Relaxed structures: I41/amd TiO2(112) on Pm-3m TlBr(100)

1 cell of TiO2(112) on 2 of TlBr(100), with [11-1] along [011]; the film is strained by +4.4% and +2.4% in the plane and −3.9% along its normal. The learned potential PET-MAD placed the film on the substrate, for up to three pairs of terminations. DFT then relaxed up to 6 Å on each side of the interface, with the rest of the substrate held and the rest of the film rigid, and the same atoms of each slab alone.

The interface (10 Br, 32 O, 16 Ti and 10 Tl atoms), relaxed in r2SCAN+rVV10:
68
Lattice="3.9523 3.9523 0 -3.9523 3.9523 0 0 0 51.84" pbc="T T F"
Tl -3.941 3.955 6.818
Br -1.974 1.975 8.377
Br 1.978 1.981 8.38
Tl -0.001 3.95 10.179
Tl -3.947 3.95 10.663
Br -1.976 1.976 12.439
Br 1.976 1.976 12.439
Tl 0 0 14.415
Tl 0 3.952 14.415
Br -1.976 1.976 16.391
Br 1.976 1.976 16.391
Tl 0 0 18.367
Tl 0 3.952 18.367
Br -1.976 1.976 20.343
Br 1.976 1.976 20.343
Tl 0.017 3.947 22.133
Tl -3.924 3.95 22.614
Br 1.957 2.046 24.307
Br -1.94 1.967 24.456
Tl 0.078 3.819 25.905
O 1.052 1.695 27.541
O -0.112 6.8 27.492
Ti 0.076 0.472 28.479
Ti -1.259 5.774 28.458
O -2.393 4.141 29.416
O 2.439 3.279 29.457
O -0.955 1.751 29.658
O 0.02 4.742 29.655
Ti -1.086 3.458 30.656
Ti 1.717 4.607 30.66
O 0.555 3.228 31.573
O 1.493 6.251 31.576
O 2.954 3.805 31.997
O -1.9 4.7 31.976
Ti 1.787 2.481 32.888
Ti -3.209 3.531 32.895
O 0.489 1.293 33.812
O -0.442 6.166 33.8
O -2.003 2.766 34.22
O 1.017 3.691 34.21
Ti -0.283 2.505 35.137
Ti 0.761 5.407 35.13
O 2.484 5.14 36.042
O -0.537 4.219 36.054
O 0.923 1.74 36.462
O -0.009 6.618 36.452
Ti -0.265 0.429 37.372
Ti -1.309 5.431 37.379
O 2.389 3.193 38.296
O -2.494 4.114 38.284
O -1.035 1.639 38.694
O -0.103 4.666 38.704
Ti -1.291 3.355 39.614
Ti 1.617 4.405 39.621
O 0.458 3.09 40.514
O 1.355 6.148 40.52
O 2.852 3.668 40.929
O -2.027 4.59 40.926
Ti 1.72 2.278 41.84
Ti -3.414 3.461 41.845
O 0.396 1.202 42.825
O -0.539 6.087 42.824
O -2.108 2.759 43.084
O 1.018 3.585 43.079
Ti -0.617 2.507 44.02
Ti 0.768 5.074 44.017
O -0.443 4.118 44.986
O 2.379 5.248 44.985

The strained slab of I41/amd TiO2(112) alone (32 O and 16 Ti atoms), relaxed in r2SCAN+rVV10:
48
Lattice="3.9523 3.9523 0 -3.9523 3.9523 0 0 0 30.72" pbc="T T F"
O 1.084 1.686 6.622
O -0.088 6.806 6.616
Ti 0.096 0.503 7.58
Ti -1.262 5.814 7.581
O -2.392 4.187 8.547
O 2.429 3.322 8.556
O -0.938 1.786 8.766
O 0.024 4.779 8.766
Ti -1.072 3.489 9.765
Ti 1.725 4.646 9.769
O 0.57 3.267 10.683
O 1.507 6.287 10.685
O 2.97 3.842 11.1
O -1.881 4.736 11.091
Ti 1.805 2.523 11.997
Ti -3.191 3.573 12.004
O 0.507 1.334 12.921
O -0.424 6.208 12.909
O -1.985 2.808 13.329
O 1.035 3.733 13.319
Ti -0.265 2.547 14.246
Ti 0.778 5.449 14.239
O -0.519 4.26 15.163
O 2.502 5.181 15.151
O 0.941 1.782 15.571
O 0.009 6.659 15.561
Ti -0.248 0.471 16.481
Ti -1.291 5.473 16.488
O 2.407 3.234 17.405
O -2.477 4.155 17.393
O -1.017 1.681 17.803
O -0.085 4.708 17.813
Ti -1.274 3.397 18.723
Ti 1.635 4.447 18.73
O 0.476 3.132 19.623
O 1.373 6.19 19.629
O 2.87 3.709 20.038
O -2.01 4.632 20.035
Ti 1.737 2.32 20.95
Ti -3.396 3.503 20.954
O 0.413 1.243 21.934
O -0.521 6.128 21.933
O -2.09 2.8 22.193
O 1.036 3.627 22.188
Ti -0.6 2.549 23.13
Ti 0.786 5.115 23.126
O -0.425 4.16 24.095
O 2.397 5.29 24.094
